Relaxed structures from a DFT study of S substituting for Al at the coincidence interface of Al-terminated θ-CuAl2(001) with Ti(0001)

They can include metastable forms and reference structures, such as a clean host or a free molecule. Learned potentials proposed many of the starting structures, and made any amorphous part.

A periodic cell (Al59Cu30STi60), relaxed in r2SCAN with the first 33 atoms held:
150
Lattice="6.0007 6.0007 0 -12.0015 6.0007 0 -1.7239 -0.3663 21.6312" pbc="T T T"
Cu -4.832 5.656 0.276
Al -7.832 8.625 0.277
Al -4.163 10.399 0.41
Al -1.536 2.36 0.466
Ti 0.922 6.165 18.392
Ti -7.492 8.605 18.368
Ti -3.84 4.972 18.502
Ti -0.301 1.353 18.566
Ti -6.139 2.636 18.611
Ti 3.599 5.186 18.623
Ti -8.747 3.722 18.656
Ti -0.957 4.064 18.813
Ti -9.323 6.45 18.86
Ti -4.796 7.582 18.874
Ti 1.766 3.114 19.14
Ti -6.548 5.341 19.232
Ti -2.065 6.854 19.246
Ti -3.009 1.9 19.301
Ti -5.499 10.45 19.293
Cu -2.578 4.207 20.701
Cu 0.561 7.338 20.675
Cu -8.02 9.751 20.707
Al -4.906 3.702 20.839
Cu -11.01 6.674 20.825
Al 1.985 5.353 20.946
Al -6.831 7.6 20.859
Al -1.377 0.163 21.082
Al -0.518 2.738 21.098
Al -9.131 5.097 21.092
Al -7.426 2.849 21.201
Al -4.099 6.186 21.247
Cu -3.94 8.69 21.194
Al -0.828 5.589 21.53
Cu -3.817 7.824 1.302
Cu -6.86 10.861 1.305
Cu -0.978 4.835 1.38
Cu -10.009 7.792 1.392
Cu 2.038 7.791 1.371
Cu -6.716 4.535 1.488
Al -7.884 6.696 2.377
Al -5.972 8.705 2.457
Al 0.054 2.779 2.64
Al -2.989 3.842 2.563
Al 3.049 3.844 2.568
Al 1.104 5.76 2.632
Al -1.937 6.814 2.564
Al 4.119 6.775 2.612
Al -2.815 9.762 2.598
Al -10.806 5.72 2.664
Al -4.894 5.818 2.72
Al 0.036 8.628 2.721
Cu -6.869 10.757 3.726
Cu -3.879 1.796 3.763
Cu -6.919 4.817 3.848
Cu -0.935 4.806 3.756
Cu -9.881 7.778 3.772
Cu -3.938 7.861 3.759
Al -1.838 2.753 4.937
Al 3.056 5.719 4.924
Al -3.007 5.783 4.91
Al 0.055 0.835 4.966
Al -4.855 3.858 4.972
Al 1.147 3.871 4.954
Al -8.932 5.78 5.019
Al -5.995 6.903 4.999
Al 0.044 6.873 4.954
Al -7.886 8.777 4.97
Al -1.87 8.78 5.016
Al -4.849 9.873 4.969
Cu -3.884 1.805 6.133
Cu -0.941 4.848 6.125
Cu -6.875 10.789 6.149
Cu -9.918 7.819 6.181
Cu -3.934 7.863 6.17
Cu -6.895 4.813 6.25
Al -1.836 0.794 7.21
Al 0.015 2.835 7.246
Al 1.219 5.706 7.235
Al -1.88 6.937 7.16
Al -5.865 2.764 7.344
Al -3.025 3.926 7.252
Al -4.919 5.86 7.338
Al 3.13 3.804 7.399
Al -10.868 5.793 7.41
Al -7.864 6.872 7.387
Al -5.95 8.789 7.389
Al -2.888 9.848 7.479
Cu -3.7 1.748 8.518
Cu -1.032 5.058 8.517
Cu -9.991 7.883 8.646
Cu -3.863 7.854 8.641
Cu -6.897 10.852 8.636
Cu -6.814 4.72 8.736
Al -0.446 1.215 9.474
Al -1.424 8.087 9.544
Al -3.465 5.667 9.638
Al -8.959 5.731 9.652
Al -4.855 9.89 9.712
Al -2.18 3.301 9.788
Al 0.587 3.665 9.792
Al 0.71 6.401 9.772
Al -5.92 6.88 9.798
Al -7.91 8.807 9.824
Al -4.993 3.287 9.947
S 3.343 5.198 11.269
Ti -1.427 5.569 11.32
Ti -10.333 7.6 11.346
Ti -3.309 1.427 11.372
Ti -7.078 4.259 11.477
Ti -3.232 8.083 11.489
Ti -12.383 5.564 11.565
Ti -7.826 6.865 11.798
Ti -5.89 8.742 11.953
Ti -0.83 2.57 12.087
Ti -3.5 3.975 12.09
Ti 1.147 4.873 12.068
Ti -0.023 7.637 12.072
Ti -9.775 4.77 12.154
Ti -4.836 6.097 12.331
Ti -8.513 9.274 12.587
Ti 3.727 5.65 13.817
Ti -2.071 6.988 13.898
Ti -5.603 3.412 14.028
Ti -1.017 4.522 14.015
Ti -9.475 6.838 14.011
Ti -3.135 2.236 14.103
Ti -6.865 5.755 14.119
Ti -5.753 10.501 14.111
Ti 1.364 3.306 14.214
Ti -8.319 3.604 14.208
Ti -4.469 8.081 14.182
Ti -0.137 1.116 14.438
Ti 1.121 6.1 14.444
Ti -7.145 8.273 14.632
Ti -3.605 4.913 14.704
Ti -0.303 7.56 16.049
Ti -8.673 9.921 16.101
Ti -9.855 5.027 16.209
Ti -1.446 2.74 16.355
Ti -5.127 6.338 16.381
Ti -3.02 0.577 16.46
Ti -6.671 4.15 16.56
Ti -1.749 5.418 16.639
Ti -10.239 7.699 16.616
Ti -4.147 2.994 16.693
Ti 0.734 4.227 16.663
Ti -12.514 5.4 16.673
Ti -7.746 6.555 16.659
Ti -2.916 7.88 16.696
Ti -5.398 8.994 16.68

A periodic cell (Al59Cu30STi60), relaxed in r2SCAN with the first 33 atoms held:
150
Lattice="6.0007 6.0007 0 -12.0015 6.0007 0 -1.7239 -0.3663 21.6312" pbc="T T T"
Cu -4.832 5.656 0.276
Al -7.832 8.625 0.277
Al -4.163 10.399 0.41
Al -1.536 2.36 0.466
Ti 0.922 6.165 18.392
Ti -7.492 8.605 18.368
Ti -3.84 4.972 18.502
Ti -0.301 1.353 18.566
Ti -6.139 2.636 18.611
Ti 3.599 5.186 18.623
Ti -8.747 3.722 18.656
Ti -0.957 4.064 18.813
Ti -9.323 6.45 18.86
Ti -4.796 7.582 18.874
Ti 1.766 3.114 19.14
Ti -6.548 5.341 19.232
Ti -2.065 6.854 19.246
Ti -3.009 1.9 19.301
Ti -5.499 10.45 19.293
Cu -2.578 4.207 20.701
Cu 0.561 7.338 20.675
Cu -8.02 9.751 20.707
Al -4.906 3.702 20.839
Cu -11.01 6.674 20.825
Al 1.985 5.353 20.946
Al -6.831 7.6 20.859
Al -1.377 0.163 21.082
Al -0.518 2.738 21.098
Al -9.131 5.097 21.092
Al -7.426 2.849 21.201
Al -4.099 6.186 21.247
Cu -3.94 8.69 21.194
Al -0.828 5.589 21.53
Cu -3.819 7.792 1.315
Cu -6.868 10.834 1.312
Cu -0.997 4.817 1.39
Cu 2.08 7.709 1.389
Cu -10.015 7.769 1.387
Cu -6.723 4.502 1.482
Al -7.891 6.659 2.369
Al -5.974 8.661 2.462
Al 0.062 2.767 2.635
Al -2.976 3.776 2.593
Al 3.043 3.809 2.585
Al 1.091 5.719 2.644
Al -1.936 6.788 2.6
Al -2.83 9.723 2.611
Al -10.82 5.682 2.667
Al -4.877 5.753 2.729
Al 4.146 6.747 2.65
Al 0.059 8.589 2.709
Cu -6.873 10.696 3.744
Cu -3.882 1.736 3.791
Cu -6.913 4.757 3.839
Cu -0.942 4.767 3.778
Cu -9.89 7.732 3.763
Cu -3.954 7.805 3.78
Al 0.042 0.764 4.961
Al -1.839 2.706 4.955
Al -4.85 3.795 4.99
Al 1.135 3.824 4.961
Al 3.067 5.645 4.952
Al -8.934 5.718 4.984
Al -3.009 5.745 4.955
Al -5.988 6.834 5.021
Al 0.035 6.83 4.978
Al -7.875 8.704 4.97
Al -1.894 8.711 5.031
Al -4.862 9.802 4.985
Cu -0.945 4.797 6.149
Cu -3.874 1.729 6.168
Cu -6.893 4.732 6.225
Cu -9.949 7.765 6.155
Cu -3.948 7.801 6.221
Cu -6.861 10.696 6.213
Al -1.806 0.71 7.215
Al -5.878 2.647 7.345
Al -0.01 2.771 7.287
Al -3.018 3.862 7.271
Al 1.217 5.63 7.271
Al -10.819 5.684 7.305
Al -7.896 6.788 7.339
Al -1.938 6.859 7.277
Al 3.117 3.71 7.363
Al -4.917 5.799 7.359
Al -2.918 9.789 7.441
Al -5.928 8.71 7.516
Cu -0.983 4.962 8.538
Cu -3.66 1.663 8.561
Cu -10.086 7.732 8.595
Cu -6.827 4.614 8.67
Cu -3.929 7.88 8.793
Cu -6.824 10.696 8.775
Al -0.647 1.269 9.535
Al -1.496 8.256 9.574
Al 3.019 5.309 9.693
Al -8.772 5.71 9.734
Al -3.453 5.694 9.684
Al -8.076 8.568 9.718
Al -2.244 3.354 9.832
Al 0.693 3.648 9.845
Al 0.58 6.464 9.769
Al -6.017 6.729 9.765
Al -4.988 3.283 9.919
S -11.013 5.122 10.422
Ti -3.334 1.398 11.383
Ti -1.423 5.55 11.406
Ti -10.401 7.516 11.372
Ti -5.819 9.047 11.354
Ti -6.963 4.368 11.525
Ti -3.111 8.147 11.647
Ti -12.868 5.841 11.766
Ti -7.673 7.057 11.946
Ti 1.339 5.055 12.009
Ti -0.897 2.608 12.118
Ti -3.548 4.005 12.089
Ti -0.056 7.649 12.112
Ti -9.592 4.847 12.31
Ti -4.883 6.198 12.309
Ti -8.4 9.616 12.279
Ti -5.606 3.413 14.04
Ti -0.977 4.543 14.036
Ti -2.121 6.986 13.971
Ti -4.575 8.179 14.035
Ti -3.162 2.23 14.089
Ti 1.467 3.349 14.059
Ti 3.737 5.692 14.052
Ti -9.414 6.897 14.061
Ti -5.771 10.577 14.075
Ti -6.858 5.749 14.172
Ti -8.325 3.574 14.35
Ti 1.107 6.112 14.446
Ti -0.07 1.201 14.475
Ti -7.208 8.358 14.491
Ti -3.591 4.901 14.688
Ti -0.314 7.572 16.06
Ti -8.685 9.915 16.14
Ti -9.867 5.074 16.204
Ti -1.465 2.754 16.338
Ti -5.095 6.377 16.337
Ti -3.036 0.603 16.513
Ti -6.653 4.184 16.587
Ti 0.723 4.227 16.612
Ti -1.746 5.424 16.646
Ti -7.732 6.602 16.648
Ti -10.234 7.722 16.612
Ti -5.415 9.007 16.613
Ti -4.155 3.013 16.685
Ti -12.523 5.418 16.669
Ti -2.925 7.878 16.693

A periodic cell (Al59Cu30STi60), relaxed in r2SCAN with the first 33 atoms held:
150
Lattice="6.0007 6.0007 0 -12.0015 6.0007 0 -1.7239 -0.3663 21.6312" pbc="T T T"
Cu -4.832 5.656 0.276
Al -7.832 8.625 0.277
Al -4.163 10.399 0.41
Al -1.536 2.36 0.466
Ti 0.922 6.165 18.392
Ti -7.492 8.605 18.368
Ti -3.84 4.972 18.502
Ti -0.301 1.353 18.566
Ti -6.139 2.636 18.611
Ti 3.599 5.186 18.623
Ti -8.747 3.722 18.656
Ti -0.957 4.064 18.813
Ti -9.323 6.45 18.86
Ti -4.796 7.582 18.874
Ti 1.766 3.114 19.14
Ti -6.548 5.341 19.232
Ti -2.065 6.854 19.246
Ti -3.009 1.9 19.301
Ti -5.499 10.45 19.293
Cu -2.578 4.207 20.701
Cu 0.561 7.338 20.675
Cu -8.02 9.751 20.707
Al -4.906 3.702 20.839
Cu -11.01 6.674 20.825
Al 1.985 5.353 20.946
Al -6.831 7.6 20.859
Al -1.377 0.163 21.082
Al -0.518 2.738 21.098
Al -9.131 5.097 21.092
Al -7.426 2.849 21.201
Al -4.099 6.186 21.247
Cu -3.94 8.69 21.194
Al -0.828 5.589 21.53
Cu -3.792 7.811 1.296
Cu -6.842 10.863 1.295
Cu -0.921 4.787 1.401
Cu -9.981 7.794 1.415
Cu 2.049 7.774 1.381
Cu -6.7 4.534 1.501
Al -7.857 6.696 2.408
Al -5.932 8.699 2.434
Al -2.952 3.806 2.585
Al 3.066 3.82 2.592
Al 1.122 5.737 2.643
Al -1.917 6.774 2.562
Al 4.129 6.76 2.615
Al -2.795 9.755 2.598
Al 0.082 2.746 2.677
Al -10.772 5.718 2.665
Al -4.854 5.788 2.725
Al 0.047 8.612 2.737
Cu -3.909 7.838 3.748
Cu -6.84 10.738 3.698
Cu -3.871 1.772 3.782
Cu -0.902 4.778 3.79
Cu -9.844 7.756 3.834
Cu -6.889 4.801 3.877
Al -1.819 2.723 4.942
Al 3.051 5.674 4.899
Al -2.975 5.756 4.929
Al -4.802 9.861 4.939
Al 0.105 0.82 4.954
Al -4.838 3.829 5.016
Al 1.167 3.801 5.03
Al 0.056 6.848 4.973
Al -5.958 6.868 5.011
Al -7.838 8.727 4.969
Al -1.847 8.766 5.022
Al -8.872 5.776 5.085
Cu -6.862 10.77 6.094
Cu -3.875 1.762 6.165
Cu -0.903 4.793 6.163
Cu -3.895 7.828 6.152
Cu -6.864 4.79 6.304
Cu -9.866 7.753 6.328
Al -1.752 0.838 7.076
Al -2.994 3.877 7.246
Al -1.823 6.931 7.187
Al 3.168 3.777 7.322
Al -10.807 5.675 7.298
Al 1.22 5.67 7.263
Al -4.888 5.832 7.332
Al -5.943 8.742 7.3
Al -5.823 2.758 7.419
Al 0.107 2.801 7.407
Al -2.856 9.837 7.447
Al -7.87 6.738 7.698
Cu -1.05 5.012 8.537
Cu -6.832 10.924 8.547
Cu -3.625 1.652 8.572
Cu -3.809 7.854 8.591
Cu -6.806 4.726 8.87
Cu -9.815 7.944 8.896
Al -0.934 1.256 9.537
Al -1.497 8.185 9.6
Al 2.942 5.198 9.669
Al -3.482 5.688 9.663
Al -7.581 8.915 9.695
Al -4.817 9.787 9.705
Al -2.341 3.384 9.839
Al 0.582 6.444 9.783
Al -5.829 6.903 9.789
Al 0.461 3.656 9.924
Al -5.036 3.241 10.017
S -10.262 6.046 10.319
Ti -8.092 6.743 11.278
Ti -3.304 1.282 11.399
Ti -1.473 5.553 11.372
Ti -6.658 11.472 11.435
Ti -3.34 7.986 11.497
Ti -7.143 4.167 11.652
Ti -10.709 7.84 11.82
Ti 1.25 5.02 12.037
Ti -6.056 8.648 11.967
Ti -1.12 2.516 12.12
Ti -3.563 3.958 12.125
Ti -9.82 4.664 12.234
Ti -0.003 7.594 12.166
Ti -4.981 6.073 12.33
Ti -8.549 9.433 12.262
Ti 3.734 5.663 13.9
Ti -2.108 6.982 13.916
Ti -0.996 4.523 14.018
Ti -6.974 5.792 14.005
Ti -9.42 6.841 14.028
Ti -3.224 2.206 14.122
Ti -5.656 3.451 14.057
Ti -5.798 10.53 14.052
Ti 1.449 3.314 14.154
Ti -4.548 8.087 14.174
Ti -0.092 1.155 14.417
Ti -8.365 3.576 14.352
Ti 1.122 6.069 14.48
Ti -7.223 8.352 14.537
Ti -3.602 4.902 14.692
Ti -0.325 7.57 16.055
Ti -8.693 9.928 16.136
Ti -9.896 5.055 16.212
Ti -1.465 2.741 16.317
Ti -5.157 6.337 16.349
Ti -3.028 0.589 16.485
Ti -6.687 4.171 16.575
Ti 0.715 4.212 16.647
Ti -1.756 5.407 16.63
Ti -7.764 6.585 16.609
Ti -10.242 7.705 16.613
Ti -4.163 3 16.705
Ti -12.529 5.414 16.65
Ti -2.947 7.852 16.695
Ti -5.424 8.996 16.657

A periodic cell (Al59Cu30STi60), relaxed in r2SCAN with the first 33 atoms held:
150
Lattice="6.0007 6.0007 0 -12.0015 6.0007 0 -1.7239 -0.3663 21.6312" pbc="T T T"
Cu -4.832 5.656 0.276
Al -7.832 8.625 0.277
Al -4.163 10.399 0.41
Al -1.536 2.36 0.466
Ti 0.922 6.165 18.392
Ti -7.492 8.605 18.368
Ti -3.84 4.972 18.502
Ti -0.301 1.353 18.566
Ti -6.139 2.636 18.611
Ti 3.599 5.186 18.623
Ti -8.747 3.722 18.656
Ti -0.957 4.064 18.813
Ti -9.323 6.45 18.86
Ti -4.796 7.582 18.874
Ti 1.766 3.114 19.14
Ti -6.548 5.341 19.232
Ti -2.065 6.854 19.246
Ti -3.009 1.9 19.301
Ti -5.499 10.45 19.293
Cu -2.578 4.207 20.701
Cu 0.561 7.338 20.675
Cu -8.02 9.751 20.707
Al -4.906 3.702 20.839
Cu -11.01 6.674 20.825
Al 1.985 5.353 20.946
Al -6.831 7.6 20.859
Al -1.377 0.163 21.082
Al -0.518 2.738 21.098
Al -9.131 5.097 21.092
Al -7.426 2.849 21.201
Al -4.099 6.186 21.247
Cu -3.94 8.69 21.194
Al -0.828 5.589 21.53
Cu -3.812 7.805 1.308
Cu -6.843 10.851 1.303
Cu -0.956 4.82 1.378
Cu 2.077 7.748 1.376
Cu -9.992 7.779 1.393
Cu -6.711 4.518 1.485
Al -7.864 6.684 2.377
Al -5.953 8.683 2.461
Al 0.079 2.759 2.627
Al -2.961 3.809 2.569
Al 3.079 3.822 2.583
Al 1.132 5.735 2.631
Al -1.916 6.801 2.564
Al 4.153 6.759 2.616
Al -2.803 9.737 2.601
Al -10.784 5.699 2.67
Al -4.863 5.787 2.721
Al 0.071 8.61 2.714
Cu -0.906 4.785 3.741
Cu -6.841 10.737 3.726
Cu -3.853 1.765 3.767
Cu -6.894 4.787 3.841
Cu -9.854 7.747 3.774
Cu -3.918 7.831 3.772
Al -1.808 2.728 4.927
Al 1.175 3.838 4.933
Al 3.095 5.685 4.93
Al -2.964 5.766 4.924
Al -7.825 8.728 4.942
Al 0.082 0.804 4.966
Al -4.818 3.836 4.98
Al -8.908 5.74 5.017
Al -5.941 6.845 5.032
Al 0.069 6.856 4.955
Al -1.849 8.736 5.027
Al -4.833 9.832 4.98
Cu -3.844 1.762 6.138
Cu -0.887 4.818 6.09
Cu -6.863 4.783 6.234
Cu -9.888 7.791 6.177
Cu -3.901 7.824 6.2
Cu -6.84 10.757 6.161
Al -1.784 0.777 7.212
Al -2.965 3.906 7.221
Al 1.253 5.647 7.232
Al -1.856 6.878 7.237
Al -5.815 2.74 7.332
Al 0.042 2.797 7.26
Al 3.182 3.749 7.335
Al -10.839 5.764 7.409
Al -4.876 5.82 7.41
Al -7.828 6.838 7.373
Al -5.909 8.749 7.423
Al -2.845 9.839 7.453
Cu -3.678 1.698 8.523
Cu -0.937 4.955 8.458
Cu -9.991 7.833 8.621
Cu -6.746 4.692 8.728
Cu -3.826 7.831 8.662
Cu -6.818 10.774 8.693
Al -0.401 1.188 9.505
Al -1.46 8.282 9.546
Al -2.184 3.283 9.739
Al 3.008 5.244 9.657
Al -8.819 5.832 9.708
Al 0.606 6.476 9.737
Al -4.662 9.961 9.678
Al 0.633 3.693 9.806
Al -7.894 8.66 9.76
Al -5.864 6.763 9.867
Al -5.003 3.236 9.967
S -3.588 5.81 10.623
Ti -1.364 5.49 11.267
Ti -3.236 1.313 11.35
Ti -10.295 7.746 11.393
Ti -7.103 4.289 11.54
Ti -3.241 8.123 11.535
Ti -6.728 11.614 11.592
Ti -5.938 8.956 11.833
Ti -7.736 6.954 11.927
Ti -0.865 2.55 12.04
Ti 1.337 5.033 11.967
Ti -9.813 4.898 12.146
Ti -0.033 7.668 12.096
Ti -3.512 3.898 12.168
Ti -8.457 9.593 12.355
Ti -4.993 6.106 12.523
Ti -1.016 4.514 13.99
Ti 3.76 5.693 13.99
Ti -9.475 6.882 14.044
Ti -2.105 6.991 13.958
Ti -3.17 2.194 14.084
Ti 1.429 3.336 14.088
Ti -5.645 3.416 14.069
Ti -5.766 10.583 14.093
Ti -8.385 3.604 14.19
Ti -6.966 5.738 14.247
Ti -4.535 8.144 14.165
Ti 1.117 6.073 14.422
Ti -0.101 1.197 14.451
Ti -7.21 8.344 14.523
Ti -3.608 4.873 14.724
Ti -0.305 7.55 16.052
Ti -8.695 9.925 16.117
Ti -9.853 5.052 16.21
Ti -5.124 6.361 16.339
Ti -1.472 2.746 16.351
Ti -3.038 0.589 16.49
Ti -6.694 4.164 16.601
Ti 0.713 4.226 16.619
Ti -1.754 5.422 16.632
Ti -10.25 7.72 16.614
Ti -4.168 2.995 16.706
Ti -12.521 5.42 16.671
Ti -7.745 6.607 16.674
Ti -2.93 7.89 16.69
Ti -5.424 9.007 16.652

A periodic cell (Al59Cu30STi60), relaxed in r2SCAN with the first 33 atoms held:
150
Lattice="6.0007 6.0007 0 -12.0015 6.0007 0 -1.7239 -0.3663 21.6312" pbc="T T T"
Cu -4.832 5.656 0.276
Al -7.832 8.625 0.277
Al -4.163 10.399 0.41
Al -1.536 2.36 0.466
Ti 0.922 6.165 18.392
Ti -7.492 8.605 18.368
Ti -3.84 4.972 18.502
Ti -0.301 1.353 18.566
Ti -6.139 2.636 18.611
Ti 3.599 5.186 18.623
Ti -8.747 3.722 18.656
Ti -0.957 4.064 18.813
Ti -9.323 6.45 18.86
Ti -4.796 7.582 18.874
Ti 1.766 3.114 19.14
Ti -6.548 5.341 19.232
Ti -2.065 6.854 19.246
Ti -3.009 1.9 19.301
Ti -5.499 10.45 19.293
Cu -2.578 4.207 20.701
Cu 0.561 7.338 20.675
Cu -8.02 9.751 20.707
Al -4.906 3.702 20.839
Cu -11.01 6.674 20.825
Al 1.985 5.353 20.946
Al -6.831 7.6 20.859
Al -1.377 0.163 21.082
Al -0.518 2.738 21.098
Al -9.131 5.097 21.092
Al -7.426 2.849 21.201
Al -4.099 6.186 21.247
Cu -3.94 8.69 21.194
Al -0.828 5.589 21.53
Cu -3.836 7.819 1.306
Cu -6.896 10.867 1.293
Cu -1.038 4.84 1.382
Cu -10.034 7.788 1.388
Cu 2.011 7.781 1.375
Cu -6.746 4.517 1.485
Al -7.918 6.69 2.369
Al -6.006 8.704 2.448
Al 2.983 3.855 2.545
Al 0.022 2.789 2.633
Al -3.027 3.818 2.576
Al 1.044 5.759 2.643
Al -1.987 6.799 2.594
Al 4.083 6.785 2.617
Al -2.862 9.757 2.616
Al -10.853 5.72 2.652
Al -4.92 5.792 2.729
Al 0.006 8.614 2.728
Cu -6.928 10.752 3.704
Cu -3.923 1.78 3.776
Cu -6.963 4.796 3.838
Cu -0.992 4.79 3.769
Cu -9.933 7.776 3.766
Cu -3.996 7.847 3.758
Al 0 0.817 4.945
Al 2.999 5.704 4.923
Al -7.934 8.764 4.931
Al -1.892 2.738 4.952
Al -4.905 3.836 5
Al 1.078 3.859 4.96
Al -8.99 5.755 4.996
Al -3.052 5.793 4.968
Al -6.058 6.882 4.982
Al -0.022 6.863 4.975
Al -1.938 8.747 5.03
Al -4.917 9.859 4.96
Cu -1.015 4.835 6.139
Cu -6.951 10.786 6.131
Cu -3.943 1.773 6.155
Cu -6.962 4.791 6.228
Cu -9.992 7.803 6.168
Cu -4.013 7.855 6.172
Al -1.879 0.803 7.218
Al -0.061 2.815 7.285
Al 3.078 3.753 7.334
Al -3.082 3.878 7.276
Al 1.111 5.684 7.263
Al -4.972 5.84 7.317
Al -1.997 6.934 7.345
Al -5.954 2.711 7.375
Al -10.905 5.745 7.357
Al -7.936 6.839 7.363
Al -6.046 8.775 7.367
Al -2.909 9.788 7.525
Cu -1.073 5 8.536
Cu -3.795 1.671 8.559
Cu -10.047 7.804 8.615
Cu -4.061 7.848 8.627
Cu -6.917 10.809 8.634
Cu -6.812 4.746 8.672
Al -0.45 1.172 9.498
Al -3.436 5.669 9.587
Al 2.938 5.224 9.657
Al -8.856 5.769 9.704
Al -4.824 10.013 9.662
Al -2.214 3.239 9.785
Al 0.592 3.667 9.8
Al 0.55 6.445 9.796
Al -7.943 8.68 9.778
Al -5.01 3.34 9.874
Al -5.977 6.784 9.854
S -1.183 7.997 10.453
Ti -3.297 8.171 11.34
Ti -3.209 1.236 11.409
Ti -1.493 5.535 11.394
Ti -10.336 7.65 11.37
Ti -7.011 4.239 11.544
Ti -6.696 11.545 11.551
Ti -7.824 6.937 11.91
Ti -5.955 8.818 11.872
Ti 1.233 4.986 11.988
Ti -0.871 2.547 12.061
Ti -3.55 3.843 12.091
Ti -9.781 4.838 12.132
Ti -4.729 6.079 12.287
Ti 0.16 7.511 12.36
Ti -8.482 9.59 12.364
Ti -0.946 4.562 13.986
Ti 3.813 5.711 13.978
Ti -2.087 7.01 13.97
Ti -3.14 2.23 14.122
Ti 1.457 3.275 14.103
Ti -5.611 3.454 14.087
Ti -6.813 5.785 14.115
Ti -9.428 6.823 14.062
Ti -4.505 8.105 14.112
Ti -5.735 10.544 14.069
Ti -8.334 3.644 14.209
Ti -0.06 1.158 14.43
Ti 1.237 6.004 14.525
Ti -7.199 8.353 14.524
Ti -3.548 4.894 14.69
Ti -0.279 7.569 16.035
Ti -8.68 9.934 16.103
Ti -9.844 5.028 16.226
Ti -1.431 2.761 16.312
Ti -5.083 6.347 16.359
Ti -2.982 0.609 16.525
Ti -6.664 4.172 16.574
Ti -1.717 5.433 16.642
Ti -7.721 6.588 16.641
Ti -10.216 7.695 16.613
Ti -5.409 8.984 16.635
Ti -4.136 3.003 16.712
Ti 0.743 4.194 16.65
Ti -12.496 5.405 16.671
Ti -2.903 7.893 16.686

A periodic cell (Al59Cu30STi60), relaxed in r2SCAN with the first 33 atoms held:
150
Lattice="6.0007 6.0007 0 -12.0015 6.0007 0 -1.7239 -0.3663 21.6312" pbc="T T T"
Cu -4.832 5.656 0.276
Al -7.832 8.625 0.277
Al -4.163 10.399 0.41
Al -1.536 2.36 0.466
Ti 0.922 6.165 18.392
Ti -7.492 8.605 18.368
Ti -3.84 4.972 18.502
Ti -0.301 1.353 18.566
Ti -6.139 2.636 18.611
Ti 3.599 5.186 18.623
Ti -8.747 3.722 18.656
Ti -0.957 4.064 18.813
Ti -9.323 6.45 18.86
Ti -4.796 7.582 18.874
Ti 1.766 3.114 19.14
Ti -6.548 5.341 19.232
Ti -2.065 6.854 19.246
Ti -3.009 1.9 19.301
Ti -5.499 10.45 19.293
Cu -2.578 4.207 20.701
Cu 0.561 7.338 20.675
Cu -8.02 9.751 20.707
Al -4.906 3.702 20.839
Cu -11.01 6.674 20.825
Al 1.985 5.353 20.946
Al -6.831 7.6 20.859
Al -1.377 0.163 21.082
Al -0.518 2.738 21.098
Al -9.131 5.097 21.092
Al -7.426 2.849 21.201
Al -4.099 6.186 21.247
Cu -3.94 8.69 21.194
Al -0.828 5.589 21.53
Cu -3.818 7.775 1.302
Cu -6.867 10.831 1.318
Cu -0.991 4.793 1.394
Cu 2.087 7.671 1.396
Cu -10.015 7.756 1.389
Cu -6.724 4.482 1.474
Al -7.883 6.644 2.361
Al -5.971 8.653 2.445
Al 0.064 2.748 2.647
Al -2.969 3.732 2.603
Al 3.052 3.804 2.6
Al 1.09 5.686 2.65
Al -1.94 6.755 2.59
Al -2.835 9.699 2.597
Al -10.813 5.665 2.674
Al -4.876 5.71 2.719
Al 4.136 6.729 2.663
Al 0.061 8.56 2.697
Cu -6.92 4.73 3.828
Cu -0.948 4.735 3.788
Cu -9.884 7.725 3.763
Cu 2.108 7.701 3.806
Cu -3.964 7.766 3.75
Cu -6.869 10.692 3.759
Al -3.029 5.691 4.936
Al 0.031 0.772 4.961
Al -1.862 2.671 4.983
Al -4.871 3.752 5
Al 1.121 3.806 4.994
Al 3.081 5.646 5.018
Al -8.942 5.712 4.963
Al -6.01 6.805 4.989
Al 0.039 6.772 4.985
Al -1.874 8.639 4.959
Al -7.865 8.701 4.978
Al -4.88 9.766 4.963
Cu -3.906 1.688 6.19
Cu -6.918 4.71 6.212
Cu -0.977 4.746 6.168
Cu -3.974 7.737 6.175
Cu -9.946 7.759 6.156
Cu -6.849 10.721 6.233
Al -3.018 9.807 7.136
Al -1.941 6.81 7.223
Al -0.047 2.696 7.32
Al -3.063 3.777 7.316
Al 3.134 3.759 7.33
Al 1.141 5.59 7.292
Al -10.86 5.762 7.334
Al -7.891 6.812 7.323
Al -1.823 0.712 7.39
Al -5.935 2.645 7.361
Al -4.974 5.748 7.36
Al -5.94 8.727 7.526
Cu -3.793 1.592 8.58
Cu -1.119 4.87 8.578
Cu -9.993 7.873 8.584
Cu -7.01 4.615 8.666
Cu -3.932 7.76 8.687
Cu -6.836 10.743 8.778
Al -3.475 5.523 9.638
Al -1.472 7.969 9.613
Al 2.951 5.304 9.71
Al -3.329 9.825 9.727
Al -2.165 2.983 9.831
Al 0.526 3.545 9.828
Al 0.541 6.321 9.822
Al -5.951 6.759 9.82
Al -8.002 8.75 9.78
Al -5.076 3.22 9.93
Al -8.569 6.227 9.9
S -11.113 5.677 10.207
Ti -5.716 9.325 11.202
Ti -1.494 5.447 11.414
Ti -3.489 1.339 11.508
Ti -7.092 4.402 11.456
Ti -10.335 7.833 11.527
Ti -0.896 0.096 11.667
Ti -3.184 8.07 11.658
Ti 1.261 4.904 11.994
Ti -7.426 7.308 12.034
Ti -3.606 3.934 12.051
Ti -0.129 7.573 12.14
Ti -9.694 4.962 12.175
Ti -1.019 2.693 12.286
Ti -4.895 6.094 12.345
Ti -8.288 9.802 12.335
Ti -5.644 3.411 14.014
Ti -2.145 6.999 14.007
Ti -4.629 8.185 14.005
Ti -5.784 10.624 13.968
Ti 1.567 3.377 14.108
Ti -0.932 4.587 14.072
Ti 3.815 5.819 14.076
Ti -9.317 6.923 14.064
Ti -3.206 2.261 14.167
Ti -6.878 5.742 14.166
Ti -8.384 3.583 14.257
Ti 0.046 1.235 14.444
Ti 1.168 6.103 14.41
Ti -7.191 8.393 14.61
Ti -3.576 4.89 14.66
Ti -0.298 7.57 16.037
Ti -9.861 5.089 16.164
Ti -8.668 9.963 16.162
Ti -1.437 2.761 16.3
Ti -5.081 6.386 16.317
Ti -3.022 0.629 16.55
Ti -6.665 4.175 16.569
Ti 0.737 4.24 16.628
Ti -10.192 7.735 16.628
Ti -5.385 9.027 16.62
Ti -4.156 3.027 16.695
Ti -12.501 5.437 16.652
Ti -1.742 5.43 16.651
Ti -7.713 6.584 16.669
Ti -2.914 7.894 16.687
